Relaxed structures from a DFT study of Hf(MeCp)2Me(OMe) adsorbed on bare Mo(110)

They can include metastable forms and reference structures, such as a clean host or a free molecule. Learned potentials proposed many of the starting structures, and made any amorphous part.

A slab (C14H20HfMo88O), relaxed in vdW-DF2 with the first 44 atoms held:
124
Lattice="13.3105 0 0 -6.2638 12.1802 0 0 0 31.8308" pbc="T T F"
Mo 6.656 0 5.134
Mo 9.395 0.553 5.134
Mo 12.136 1.107 5.134
Mo 1.566 1.661 5.134
Mo 4.306 2.215 5.134
Mo 7.047 2.768 5.134
Mo 9.787 3.322 5.134
Mo -0.782 3.875 5.134
Mo 1.957 4.43 5.134
Mo 4.698 4.983 5.134
Mo 7.438 5.536 5.134
Mo -3.132 6.09 5.134
Mo -0.391 6.643 5.134
Mo 2.349 7.198 5.134
Mo 5.09 7.751 5.134
Mo 7.829 8.305 5.134
Mo -2.741 8.858 5.134
Mo 0 9.412 5.134
Mo 2.74 9.966 5.134
Mo 5.481 10.52 5.134
Mo -5.09 11.073 5.134
Mo -2.349 11.626 5.134
Mo 0 0 7.417
Mo 2.74 0.553 7.417
Mo 5.481 1.107 7.417
Mo 8.222 1.661 7.417
Mo 10.962 2.215 7.417
Mo 0.391 2.768 7.417
Mo 3.132 3.322 7.417
Mo 5.872 3.875 7.417
Mo 8.613 4.43 7.417
Mo -1.957 4.983 7.417
Mo 0.783 5.536 7.417
Mo 3.523 6.09 7.417
Mo 6.264 6.643 7.417
Mo 9.004 7.198 7.417
Mo -1.566 7.751 7.417
Mo 1.175 8.305 7.417
Mo 3.915 8.858 7.417
Mo 6.656 9.412 7.417
Mo -3.915 9.966 7.417
Mo -1.175 10.52 7.417
Mo 1.566 11.073 7.417
Mo 4.306 11.626 7.417
Mo 6.676 0.02 9.731
Mo 9.389 0.553 9.709
Mo 12.138 1.111 9.716
Mo 1.562 1.662 9.709
Mo 4.322 2.224 9.715
Mo 7.056 2.789 9.74
Mo 9.772 3.297 9.717
Mo -0.788 3.88 9.706
Mo 1.953 4.427 9.711
Mo 4.706 4.986 9.704
Mo 7.434 5.542 9.742
Mo 10.172 6.08 9.715
Mo -0.395 6.646 9.713
Mo 2.352 7.187 9.71
Mo 5.099 7.76 9.725
Mo 7.83 8.305 9.721
Mo -2.74 8.855 9.713
Mo -0.002 9.408 9.707
Mo 2.739 9.957 9.716
Mo 5.476 10.534 9.706
Mo -5.09 11.077 9.716
Mo -2.345 11.629 9.692
Mo 3.108 3.333 11.847
Mo 2.738 0.558 11.914
Mo 5.465 1.085 11.851
Mo 10.975 2.202 11.859
Mo 0.39 2.77 11.907
Mo -1.979 4.99 11.878
Mo 0.776 5.542 11.892
Mo 3.518 6.108 11.894
Mo 6.243 6.653 11.946
Mo 9.002 7.241 11.931
Mo -1.582 7.767 11.903
Mo 1.157 8.289 11.92
Mo 3.893 8.851 11.881
Mo 6.696 9.426 11.942
Mo -3.853 10.037 11.89
Mo -1.169 10.516 11.916
Mo 1.567 11.03 11.871
Mo 4.339 11.593 11.882
Mo -6.244 12.17 11.907
Mo 5.919 3.927 12.046
Mo 8.569 4.394 11.996
Mo 8.26 1.64 12.099
C 7.225 7.786 13.787
H 4.656 3.898 13.931
H 8.266 7.622 14.129
H 6.977 8.815 14.131
O 8.241 1.441 14.358
H 11.12 4.043 14.391
H 6.594 7.12 14.393
H 2.824 11.755 14.733
H 5.161 1.38 14.799
C 5.278 3.614 14.788
Hf 7.811 3.39 14.931
H 1.052 11.831 14.906
H 9.595 6.174 15.013
C 8.254 0.187 15.086
C 10.398 4.098 15.192
H 11.032 1.292 15.264
C 5.413 2.295 15.317
C 9.594 5.229 15.53
H 5.628 5.612 15.746
C 5.672 4.536 15.815
H 8.369 0.376 16.155
C 10.956 1.781 16.239
C 10.194 3.08 16.158
H 11.979 1.969 16.582
C 5.921 2.385 16.636
C 8.879 4.912 16.707
H 10.495 1.086 16.942
C 6.056 3.777 16.94
H 6.031 0.282 17.116
C 9.22 3.569 17.079
H 8.214 5.574 17.238
C 6.107 1.249 17.613
H 6.4 4.171 17.884
H 8.872 3.045 17.957
H 7.071 1.294 18.128
H 5.33 1.287 18.382

A slab (C14H20HfMo88O), relaxed in rev-vdW-DF2 with the first 44 atoms held:
124
Lattice="12.98 0 0 -6.1082 11.8777 0 0 0 31.0403" pbc="T T F"
Mo 6.49 0 5.006
Mo 9.162 0.54 5.006
Mo 11.834 1.079 5.006
Mo 1.527 1.62 5.006
Mo 4.199 2.16 5.006
Mo 6.872 2.7 5.006
Mo 9.544 3.239 5.006
Mo -0.763 3.779 5.006
Mo 1.909 4.32 5.006
Mo 4.581 4.859 5.006
Mo 7.253 5.399 5.006
Mo -3.054 5.939 5.006
Mo -0.382 6.478 5.006
Mo 2.291 7.019 5.006
Mo 4.963 7.559 5.006
Mo 7.635 8.098 5.006
Mo -2.673 8.638 5.006
Mo 0 9.178 5.006
Mo 2.673 9.719 5.006
Mo 5.345 10.258 5.006
Mo -4.963 10.798 5.006
Mo -2.291 11.338 5.006
Mo 0 0 7.232
Mo 2.672 0.54 7.232
Mo 5.345 1.079 7.232
Mo 8.017 1.62 7.232
Mo 10.69 2.16 7.232
Mo 0.381 2.7 7.232
Mo 3.054 3.239 7.232
Mo 5.726 3.779 7.232
Mo 8.399 4.32 7.232
Mo -1.909 4.859 7.232
Mo 0.764 5.399 7.232
Mo 3.435 5.939 7.232
Mo 6.108 6.478 7.232
Mo 8.78 7.019 7.232
Mo -1.527 7.559 7.232
Mo 1.145 8.098 7.232
Mo 3.818 8.638 7.232
Mo 6.49 9.178 7.232
Mo -3.818 9.719 7.232
Mo -1.146 10.258 7.232
Mo 1.527 10.798 7.232
Mo 4.199 11.338 7.232
Mo 9.162 0.548 9.443
Mo 7.649 8.078 9.429
Mo 11.835 1.083 9.497
Mo 1.509 1.597 9.496
Mo 4.181 2.153 9.489
Mo 6.873 2.697 9.469
Mo 9.539 3.239 9.46
Mo -0.749 3.791 9.479
Mo 1.899 4.308 9.479
Mo 4.578 4.854 9.452
Mo 7.245 5.391 9.477
Mo -3.048 5.94 9.474
Mo -0.371 6.495 9.453
Mo 2.3 7.034 9.473
Mo 4.956 7.552 9.46
Mo -2.664 8.64 9.476
Mo -0.004 9.182 9.468
Mo 2.686 9.722 9.483
Mo 5.352 10.247 9.454
Mo -4.951 10.797 9.463
Mo -2.296 11.341 9.466
Mo 0.385 11.873 9.473
Mo 5.359 1.078 11.575
Mo 8.026 1.633 11.594
Mo 10.668 2.152 11.607
Mo 3.084 3.244 11.582
Mo 5.732 3.778 11.625
Mo 8.385 4.302 11.607
Mo -1.944 4.907 11.564
Mo 0.816 5.411 11.645
Mo 3.472 5.956 11.602
Mo 6.099 6.44 11.599
Mo 8.767 7.021 11.584
Mo -1.507 7.566 11.604
Mo 1.151 8.109 11.613
Mo 6.465 9.141 11.575
Mo -3.786 9.707 11.573
Mo -1.153 10.258 11.611
Mo 1.499 10.793 11.582
Mo 3.862 8.655 11.746
Mo 4.181 11.344 11.675
Mo -6.07 11.81 11.7
Mo 2.626 0.529 11.768
Mo 0.311 2.786 11.777
H -0.98 2.377 13.037
H 3.725 0.317 13.603
H 1.068 5.308 13.621
C 0.674 4.218 13.669
C 5.369 9.172 13.658
C 6.532 10.107 13.659
C 4.179 10.041 13.779
C 6.079 11.491 13.859
C 4.609 11.423 13.952
H 7.469 9.757 14.095
H -0.259 4.323 14.235
H 5.437 8.248 14.239
H 3.252 9.696 14.247
Hf 0.536 1.409 14.345
C 2.954 0.614 14.367
H 10.015 1.555 14.438
H 1.457 3.851 14.361
H 8.789 0.28 14.583
C 9.856 0.507 14.731
H 3.444 2.774 14.708
C 2.933 1.872 15.05
H -3.972 10.502 14.963
C -3.864 11.562 15.177
H 10.75 3.652 15.304
O -0.697 2.28 15.548
H 10.087 0.423 15.81
C -1.591 3.206 16.092
C 1.754 0.371 16.31
C 2.198 1.728 16.251
H -1.045 4.022 16.599
H 10.731 2.719 16.832
H 2.016 3.792 16.855
H -4.967 11.821 17.102
C 1.957 2.782 17.286
H 0.968 2.665 17.75
H 2.714 2.718 18.084

A slab (C14H20HfMo88O), relaxed in vdW-DF2 with the first 44 atoms held:
124
Lattice="13.3105 0 0 -6.2638 12.1802 0 0 0 31.8308" pbc="T T F"
Mo 6.656 0 5.134
Mo 9.395 0.553 5.134
Mo 12.136 1.107 5.134
Mo 1.566 1.661 5.134
Mo 4.306 2.215 5.134
Mo 7.047 2.768 5.134
Mo 9.787 3.322 5.134
Mo -0.782 3.875 5.134
Mo 1.957 4.43 5.134
Mo 4.698 4.983 5.134
Mo 7.438 5.536 5.134
Mo -3.132 6.09 5.134
Mo -0.391 6.643 5.134
Mo 2.349 7.198 5.134
Mo 5.09 7.751 5.134
Mo 7.829 8.305 5.134
Mo -2.741 8.858 5.134
Mo 0 9.412 5.134
Mo 2.74 9.966 5.134
Mo 5.481 10.52 5.134
Mo -5.09 11.073 5.134
Mo -2.349 11.626 5.134
Mo 0 0 7.417
Mo 2.74 0.553 7.417
Mo 5.481 1.107 7.417
Mo 8.222 1.661 7.417
Mo 10.962 2.215 7.417
Mo 0.391 2.768 7.417
Mo 3.132 3.322 7.417
Mo 5.872 3.875 7.417
Mo 8.613 4.43 7.417
Mo -1.957 4.983 7.417
Mo 0.783 5.536 7.417
Mo 3.523 6.09 7.417
Mo 6.264 6.643 7.417
Mo 9.004 7.198 7.417
Mo -1.566 7.751 7.417
Mo 1.175 8.305 7.417
Mo 3.915 8.858 7.417
Mo 6.656 9.412 7.417
Mo -3.915 9.966 7.417
Mo -1.175 10.52 7.417
Mo 1.566 11.073 7.417
Mo 4.306 11.626 7.417
Mo 9.387 0.552 9.693
Mo 12.119 1.096 9.726
Mo 1.559 1.657 9.743
Mo 4.292 2.203 9.724
Mo 7.044 2.765 9.711
Mo 9.787 3.318 9.723
Mo -0.769 3.88 9.727
Mo 1.961 4.43 9.719
Mo 4.7 4.979 9.705
Mo 7.438 5.538 9.717
Mo 10.178 6.088 9.708
Mo -0.38 6.645 9.71
Mo 2.35 7.21 9.704
Mo 5.108 7.769 9.713
Mo 7.845 8.297 9.684
Mo -2.713 8.841 9.669
Mo 0.001 9.42 9.706
Mo 2.757 9.981 9.729
Mo 5.488 10.517 9.724
Mo -5.099 11.097 9.714
Mo -2.356 11.628 9.715
Mo 0.386 12.179 9.717
Mo -3.861 9.902 11.835
Mo 5.461 1.112 11.888
Mo 8.197 1.686 11.897
Mo 10.921 2.211 11.877
Mo 3.12 3.384 11.925
Mo 5.843 3.882 11.915
Mo 8.585 4.423 11.903
Mo -1.972 5.009 11.92
Mo 0.854 5.585 11.928
Mo 3.592 6.167 11.89
Mo 6.277 6.635 11.889
Mo 9.01 7.184 11.909
Mo -1.56 7.739 11.868
Mo 1.183 8.311 11.91
Mo -1.17 10.516 11.931
Mo 1.522 11.094 11.882
Mo 0.396 2.782 11.951
Mo 3.888 8.845 11.953
Mo 6.699 9.424 11.981
Mo 4.281 11.657 12.01
Mo -6.252 12.176 11.976
Mo 2.74 0.535 12.06
H -1.363 3.398 13.005
C 1.401 3.917 13.79
H 2.45 3.804 14.126
H 1.123 4.953 14.095
C 5.853 9.532 14.26
C 4.459 9.91 14.304
C 6.681 10.747 14.322
O 2.625 0.405 14.418
H 0.802 3.269 14.442
H 3.634 9.238 14.528
Hf -4.37 10.665 14.496
C 4.386 11.331 14.458
C 5.726 11.852 14.47
H 6.195 8.55 14.559
H 3.939 1.982 14.793
H 3.512 11.87 14.796
H 0.019 1.324 14.938
H 11.616 1.769 14.945
C 12.325 0.972 15.177
C 3.273 1.319 15.345
H 8.87 7.537 15.342
H -1.974 8.615 15.252
C -4.133 8.455 15.819
C -2.826 9.023 15.772
H 2.512 1.913 15.86
H 3.856 0.76 16.077
H 12.287 0.799 16.262
C 8.365 9.298 16.63
C -2.842 10.214 16.552
H -1.994 10.862 16.722
H 7.326 9.137 16.87
C -4.155 10.398 17.083
H 2.225 0.218 17.916
H -5.67 11.716 17.889
C -4.613 11.478 18.036
H -4.494 11.153 19.074
